Relaxed crystal structures

La2MgBi (Fm-3m), relaxed in r2SCAN:
{"group": "Fm-3m", "cell": {"a": 7.99}, "sites": [["La", "8c", 0.25, 0.25, 0.25], ["Mg", "4a", 0, 0, 0], ["Bi", "4b", 0.5, 0.5, 0.5]]}

La4Bi2Sb (I-42d), relaxed in PBEsol:
{"group": "I-42d", "cell": {"a": 9.671, "c": 9.684}, "sites": [["La", "16e", 0.0713, 0.1813, 0.2996], ["Sb", "4a", 0, 0, 0], ["Bi", "8d", 0.3783, 0.25, 0.125]]}
